Relaxed structures: Pm-3m LaPd3(111) on P63/mmc LiNbO2(0001)

1 cell of LaPd3(111) on 4 of LiNbO2(0001), with [01-1] along [11-20]; the film is strained by −2.1% and −2.1% in the plane and +2.1% along its normal. The learned potential PET-MAD placed the film on the substrate, for up to three pairs of terminations. DFT then relaxed up to 6 Å on each side of the interface, with the rest of the substrate held and the rest of the film rigid, and the same atoms of each slab alone.

The interface (5 La, 16 Li, 16 Nb, 32 O and 15 Pd atoms), relaxed in r2SCAN+rVV10:
84
Lattice="-5.7923 0 0 2.8962 -5.0163 0 0 0 46.08" pbc="T T F"
Li -2.852 -4.994 6.972
Li -4.3 -2.486 6.972
O 1.478 -4.165 7.806
O 0.03 -1.656 7.806
O -1.467 -4.193 7.879
O -2.915 -1.685 7.879
Nb -0.01 -3.351 9.13
Nb -1.458 -0.843 9.13
Nb -2.883 -3.339 9.192
Nb -4.331 -0.831 9.192
O -1.431 -4.172 10.504
O 1.436 -4.187 10.469
O -2.88 -1.664 10.504
O -0.012 -1.679 10.469
Li 0.013 -5.011 11.736
Li -1.435 -2.503 11.736
Li 1.448 -2.514 11.743
Li 0 -0.006 11.743
O -2.896 -3.344 13.007
O 0 -3.344 13.007
O -4.344 -0.836 13.007
O -1.448 -0.836 13.007
Nb -1.448 -4.18 14.331
Nb 1.448 -4.18 14.331
Nb -2.896 -1.672 14.331
Nb 0 -1.672 14.331
O -2.896 -3.344 15.654
O 0 -3.344 15.654
O -4.344 -0.836 15.654
O -1.448 -0.836 15.654
Li -1.448 -2.508 16.922
Li 1.448 -2.508 16.922
Li -2.896 0 16.922
Li 0 0 16.922
O -1.448 -4.18 18.19
O 1.448 -4.18 18.19
O -2.896 -1.672 18.19
O 0 -1.672 18.19
Nb -2.896 -3.344 19.514
Nb 0 -3.344 19.514
Nb -4.344 -0.836 19.514
Nb -1.448 -0.836 19.514
O -1.448 -4.18 20.838
O 1.448 -4.18 20.838
O -2.896 -1.672 20.838
O 0 -1.672 20.838
Li 2.893 -5.012 22.11
Li -1.455 -2.511 22.11
Li 1.449 -2.511 22.11
Li -2.899 0 22.117
O -0.005 -3.353 23.372
O -2.901 -3.344 23.383
O -4.342 -0.832 23.372
O -1.461 -0.832 23.373
Nb -1.457 -4.179 24.71
Nb 1.446 -4.178 24.711
Nb -2.902 -1.676 24.711
Nb -0.005 -1.672 24.668
O -2.902 -3.344 26.022
O -0.005 -3.325 26.007
O -4.367 -0.846 26.007
O -1.437 -0.846 26.008
Li -0.012 -5.015 27.102
Li -0.009 -1.673 27.215
La -2.912 -3.343 28.471
Pd -0.016 -3.325 29.266
Pd -4.375 -0.844 29.266
Pd -1.448 -0.844 29.267
Pd -2.913 -4.972 31.556
Pd -4.331 -2.524 31.558
Pd -1.503 -2.529 31.555
La -2.912 0 31.624
Pd -1.47 -4.177 34.032
Pd 1.426 -4.177 34.032
Pd -2.918 -1.668 34.032
La -0.022 -1.668 34.032
Pd -0.026 -3.369 36.503
La -2.918 -3.338 36.463
Pd -4.344 -0.819 36.501
Pd -1.498 -0.817 36.504
Pd -1.459 -2.496 38.839
Pd 1.41 -2.496 38.835
Pd -0.025 -0.009 38.836
La -0.032 -5.011 39.164

The strained slab of Pm-3m LaPd3(111) alone (5 La and 15 Pd atoms), relaxed in r2SCAN+rVV10:
20
Lattice="-5.7923 0 0 2.8962 -5.0163 0 0 0 24" pbc="T T F"
La -2.923 -3.34 6.865
Pd -0.024 -3.321 7.201
Pd -4.388 -0.848 7.2
Pd -1.449 -0.849 7.202
Pd 2.873 -4.993 9.536
Pd -1.492 -2.522 9.537
Pd 1.441 -2.519 9.537
La -2.918 -0.002 9.567
Pd -1.473 -4.181 12.001
Pd 1.423 -4.181 12.001
Pd -2.921 -1.673 12.001
La -0.025 -1.673 12.001
La -2.921 -3.343 14.431
Pd -0.028 -3.374 14.472
Pd -4.347 -0.824 14.47
Pd -1.501 -0.822 14.473
Pd -1.462 -2.501 16.807
Pd 1.407 -2.501 16.804
Pd -0.028 -0.014 16.805
La -2.931 0 17.132
